Relaxed structures: SrCaPd2CuGe3

A uniaxial stress strained SrCaPd2CuGe3 along [001]. Positive strain is tensile. Indices refer to the conventional cell of the ordered crystal (P1). The atoms and the rest of the lattice relaxed, so that the only stress is the imposed one.

SrCaPd2CuGe3 (P1), relaxed in r2SCAN:
16
Lattice="-1.0742 4.282 4.2496 -1.0517 -4.289 4.2563 8.8566 0.0017 -0.044" pbc="T T T"
Ge 3.742 -0.005 0.93
Cu 6.072 0.008 1.554
Ge 0.675 -2.15 2.435
Ge 0.718 2.14 2.439
Pd 1.962 -0.023 2.763
Ca 4.36 -2.137 3.352
Sr 4.379 2.143 3.353
Ca -1.015 -0.011 4.265
Sr -1.061 4.274 4.254
Pd 1.431 -2.131 4.863
Pd 1.393 2.119 4.889
Ge 2.726 0.004 5.196
Cu 5.055 -0.007 5.745
Ge 6.092 -2.146 5.989
Ge 6.023 2.148 6.089
Pd 0.913 0.017 6.983

SrCaPd2CuGe3 (P1), relaxed in PBEsol:
16
Lattice="-1.0559 4.2373 4.1713 -1.0319 -4.245 4.1791 8.872 0.0001 0.0002" pbc="T T T"
Ge 3.771 -0.005 0.94
Cu 6.091 0.007 1.559
Ge 0.673 -2.13 2.393
Ge 0.712 2.117 2.393
Pd 1.974 -0.021 2.726
Ca 4.382 -2.118 3.316
Sr 4.41 2.123 3.319
Ca -0.996 -0.007 4.187
Sr -1.043 4.224 4.175
Pd 1.462 -2.111 4.788
Pd 1.423 2.097 4.81
Ge 2.776 0.003 5.126
Cu 5.095 -0.008 5.669
Ge 6.129 -2.126 5.905
Ge 6.057 2.125 6.025
Pd 0.945 0.013 6.869

SrCaPd2CuGe3 (P1), relaxed in HSE06:
16
Lattice="-1.0981 4.3775 4.3328 -1.0716 -4.3849 4.3407 8.6688 -0.003 -0.1376" pbc="T T T"
Sr 0.015 -0.003 0.005
Ge 3.574 -0.011 0.886
Cu 5.927 0.004 1.522
Ge 0.698 -2.198 2.49
Ge 0.742 2.19 2.491
Pd 1.893 -0.022 2.783
Ca 4.219 -2.184 3.362
Sr 4.238 2.186 3.361
Ca -1.017 -0.016 4.353
Pd 1.349 -2.186 4.932
Pd 1.301 2.165 4.961
Ge 2.527 0.002 5.23
Cu 4.891 -0.013 5.783
Ge 5.923 -2.199 6.045
Ge 5.847 2.193 6.125
Pd 0.828 0.02 7.093

SrCaPd2CuGe3 (P1), -1% uniaxial strain along [001], relaxed in r2SCAN:
16
Lattice="-1.072 4.3015 4.2737 -1.049 -4.3077 4.2798 8.7687 0.0008 -0.0604" pbc="T T T"
Ge 3.693 -0.006 0.925
Cu 6.011 0.008 1.555
Ge 0.675 -2.159 2.45
Ge 0.717 2.15 2.453
Pd 1.936 -0.023 2.775
Ca 4.305 -2.146 3.361
Sr 4.324 2.152 3.36
Ca -1.008 -0.013 4.291
Sr -1.058 4.294 4.28
Pd 1.409 -2.141 4.882
Pd 1.369 2.128 4.909
Ge 2.677 0.003 5.211
Cu 4.997 -0.007 5.766
Ge 6.019 -2.155 6.008
Ge 5.947 2.158 6.108
Pd 0.893 0.018 7.02

SrCaPd2CuGe3 (P1), -1% uniaxial strain along [001], relaxed in PBEsol:
16
Lattice="-1.0539 4.2569 4.1978 -1.0305 -4.2639 4.2048 8.783 0.0005 -0.0183" pbc="T T T"
Ge 3.721 -0.005 0.932
Cu 6.029 0.007 1.559
Ge 0.671 -2.138 2.41
Ge 0.712 2.127 2.411
Pd 1.95 -0.022 2.739
Ca 4.327 -2.126 3.325
Sr 4.353 2.132 3.326
Ca -0.991 -0.009 4.215
Sr -1.04 4.246 4.203
Pd 1.437 -2.119 4.81
Pd 1.397 2.106 4.834
Ge 2.728 0.003 5.144
Cu 5.037 -0.008 5.692
Ge 6.053 -2.135 5.929
Ge 5.98 2.135 6.04
Pd 0.924 0.015 6.908

SrCaPd2CuGe3 (P1), -1% uniaxial strain along [001], relaxed in HSE06:
16
Lattice="-1.0937 4.3984 4.3534 -1.066 -4.4057 4.3615 8.5831 -0.0043 -0.1474" pbc="T T T"
Sr 0.012 -0.003 0.004
Ge 3.526 -0.012 0.884
Cu 5.869 0.002 1.528
Ge 0.704 -2.207 2.504
Ge 0.743 2.201 2.502
Pd 1.872 -0.021 2.798
Ca 4.172 -2.194 3.372
Sr 4.191 2.195 3.372
Ca -1.012 -0.017 4.374
Pd 1.331 -2.198 4.947
Pd 1.279 2.174 4.975
Ge 2.479 0 5.248
Cu 4.837 -0.013 5.806
Ge 5.854 -2.209 6.064
Ge 5.78 2.201 6.145
Pd 0.812 0.02 7.131

SrCaPd2CuGe3 (P1), +1% uniaxial strain along [001], relaxed in r2SCAN:
16
Lattice="-1.0762 4.2626 4.2248 -1.0541 -4.2706 4.2323 8.9457 0.0025 -0.0267" pbc="T T T"
Ge 3.791 -0.004 0.939
Cu 6.135 0.008 1.554
Ge 0.675 -2.141 2.419
Ge 0.719 2.131 2.422
Pd 1.986 -0.023 2.751
Ca 4.417 -2.129 3.345
Sr 4.435 2.135 3.346
Ca -1.022 -0.009 4.239
Sr -1.064 4.253 4.228
Pd 1.455 -2.122 4.842
Pd 1.419 2.11 4.866
Ge 2.774 0.003 5.178
Cu 5.114 -0.007 5.725
Ge 6.165 -2.137 5.971
Ge 6.1 2.139 6.069
Pd 0.935 0.016 6.947

SrCaPd2CuGe3 (P1), +1% uniaxial strain along [001], relaxed in PBEsol:
16
Lattice="-1.0576 4.2203 4.1439 -1.0335 -4.2284 4.1521 8.9605 0.0003 0.0191" pbc="T T T"
Ge 3.821 -0.005 0.948
Cu 6.153 0.006 1.56
Ge 0.676 -2.122 2.377
Ge 0.713 2.109 2.374
Pd 1.997 -0.02 2.712
Ca 4.437 -2.111 3.308
Sr 4.466 2.116 3.311
Sr -1.046 4.205 4.147
Ca -1 -0.005 4.158
Pd 1.488 -2.104 4.764
Pd 1.45 2.089 4.784
Ge 2.822 0.003 5.105
Cu 5.154 -0.008 5.645
Ge 6.203 -2.118 5.882
Ge 6.134 2.117 6.006
Pd 0.966 0.011 6.829

SrCaPd2CuGe3 (P1), +1% uniaxial strain along [001], relaxed in HSE06:
16
Lattice="-1.1024 4.3587 4.3113 -1.0773 -4.3659 4.3188 8.7561 -0.0013 -0.127" pbc="T T T"
Sr 0.018 -0.004 0.005
Ge 3.621 -0.01 0.889
Cu 5.986 0.006 1.518
Ge 0.694 -2.19 2.473
Ge 0.743 2.181 2.478
Pd 1.914 -0.023 2.769
Ca 4.269 -2.175 3.351
Sr 4.286 2.178 3.351
Ca -1.023 -0.014 4.33
Pd 1.368 -2.174 4.914
Pd 1.323 2.156 4.942
Ge 2.574 0.004 5.213
Cu 4.945 -0.012 5.763
Ge 5.994 -2.189 6.024
Ge 5.917 2.185 6.105
Pd 0.843 0.02 7.057

SrCaPd2CuGe3 (P1), +2% uniaxial strain along [001], relaxed in r2SCAN:
16
Lattice="-1.079 4.2445 4.2008 -1.0575 -4.2534 4.2092 9.0342 0.0034 -0.0111" pbc="T T T"
Ge 3.839 -0.004 0.945
Cu 6.198 0.009 1.552
Ge 0.677 -2.133 2.405
Ge 0.72 2.122 2.406
Pd 2.009 -0.022 2.739
Ca 4.472 -2.121 3.337
Sr 4.49 2.127 3.339
Ca -1.03 -0.008 4.213
Sr -1.068 4.234 4.203
Pd 1.478 -2.114 4.822
Pd 1.444 2.101 4.844
Ge 2.819 0.003 5.161
Cu 5.17 -0.007 5.705
Ge 6.236 -2.129 5.951
Ge 6.176 2.131 6.05
Pd 0.953 0.014 6.911

SrCaPd2CuGe3 (P1), +2% uniaxial strain along [001], relaxed in PBEsol:
16
Lattice="-1.059 4.2063 4.1165 -1.0356 -4.2145 4.1248 9.0492 0.0013 0.0381" pbc="T T T"
Ge 3.869 -0.004 0.953
Cu 6.216 0.006 1.56
Ge 0.682 -2.114 2.361
Ge 0.717 2.101 2.357
Pd 2.021 -0.018 2.697
Ca 4.491 -2.104 3.298
Sr 4.522 2.109 3.304
Ca -1.003 -0.003 4.129
Sr -1.047 4.189 4.118
Pd 1.513 -2.097 4.741
Pd 1.478 2.084 4.76
Ge 2.866 0.003 5.084
Cu 5.211 -0.007 5.622
Ge 6.276 -2.111 5.859
Ge 6.213 2.111 5.986
Pd 0.984 0.01 6.788

SrCaPd2CuGe3 (P1), +2% uniaxial strain along [001], relaxed in HSE06:
16
Lattice="-1.1035 4.3406 4.2864 -1.0802 -4.3476 4.293 8.8425 0.0008 -0.1105" pbc="T T T"
Sr 0.02 -0.005 0.005
Ge 3.669 -0.009 0.894
Cu 6.046 0.009 1.518
Ge 0.69 -2.181 2.454
Ge 0.744 2.173 2.462
Pd 1.936 -0.024 2.756
Ca 4.319 -2.166 3.341
Sr 4.336 2.171 3.341
Ca -1.026 -0.011 4.304
Pd 1.39 -2.163 4.892
Pd 1.349 2.148 4.92
Ge 2.626 0.006 5.194
Cu 5.004 -0.011 5.741
Ge 6.068 -2.179 6.003
Ge 5.991 2.179 6.084
Pd 0.863 0.02 7.017

SrCaPd2CuGe3 (P1), +2% uniaxial strain along [001], other dimensions held, relaxed in r2SCAN:
16
Lattice="-1.0947 4.2819 4.2488 -1.0725 -4.2889 4.2553 9.0344 0.0026 -0.0444" pbc="T T T"
Ge 3.818 -0.005 0.935
Cu 6.19 0.009 1.544
Ge 0.686 -2.151 2.43
Ge 0.731 2.141 2.435
Pd 2.002 -0.023 2.759
Ca 4.451 -2.138 3.352
Sr 4.468 2.144 3.355
Ca -1.036 -0.01 4.262
Sr -1.077 4.274 4.252
Pd 1.458 -2.131 4.867
Pd 1.423 2.119 4.892
Ge 2.783 0.004 5.199
Cu 5.148 -0.006 5.745
Ge 6.215 -2.146 5.992
Ge 6.153 2.15 6.087
Pd 0.933 0.018 6.977

SrCaPd2CuGe3 (P1), +2% uniaxial strain along [001], other dimensions held, relaxed in PBEsol:
16
Lattice="-1.0771 4.2374 4.1714 -1.0525 -4.2451 4.1792 9.0492 0.0001 0.0001" pbc="T T T"
Ge 3.846 -0.005 0.945
Cu 6.207 0.006 1.551
Ge 0.689 -2.13 2.389
Ge 0.728 2.118 2.389
Pd 2.015 -0.02 2.722
Ca 4.469 -2.119 3.318
Sr 4.498 2.123 3.322
Ca -1.012 -0.007 4.185
Sr -1.059 4.224 4.174
Pd 1.489 -2.112 4.792
Pd 1.452 2.097 4.813
Ge 2.829 0.003 5.129
Cu 5.185 -0.008 5.669
Ge 6.251 -2.127 5.909
Ge 6.186 2.126 6.027
Pd 0.964 0.013 6.866

SrCaPd2CuGe3 (P1), +2% uniaxial strain along [001], other dimensions held, relaxed in HSE06:
16
Lattice="-1.1183 4.3785 4.3321 -1.0923 -4.3861 4.34 8.843 -0.002 -0.1402" pbc="T T T"
Sr 0.024 -0.003 0.005
Ge 3.647 -0.011 0.886
Cu 6.042 0.006 1.511
Ge 0.706 -2.2 2.485
Ge 0.754 2.191 2.49
Pd 1.931 -0.023 2.774
Ca 4.303 -2.185 3.358
Sr 4.321 2.187 3.36
Ca -1.031 -0.015 4.352
Pd 1.373 -2.185 4.94
Pd 1.329 2.166 4.967
Ge 2.585 0.003 5.231
Cu 4.984 -0.013 5.781
Ge 6.051 -2.2 6.045
Ge 5.977 2.195 6.123
Pd 0.844 0.02 7.083
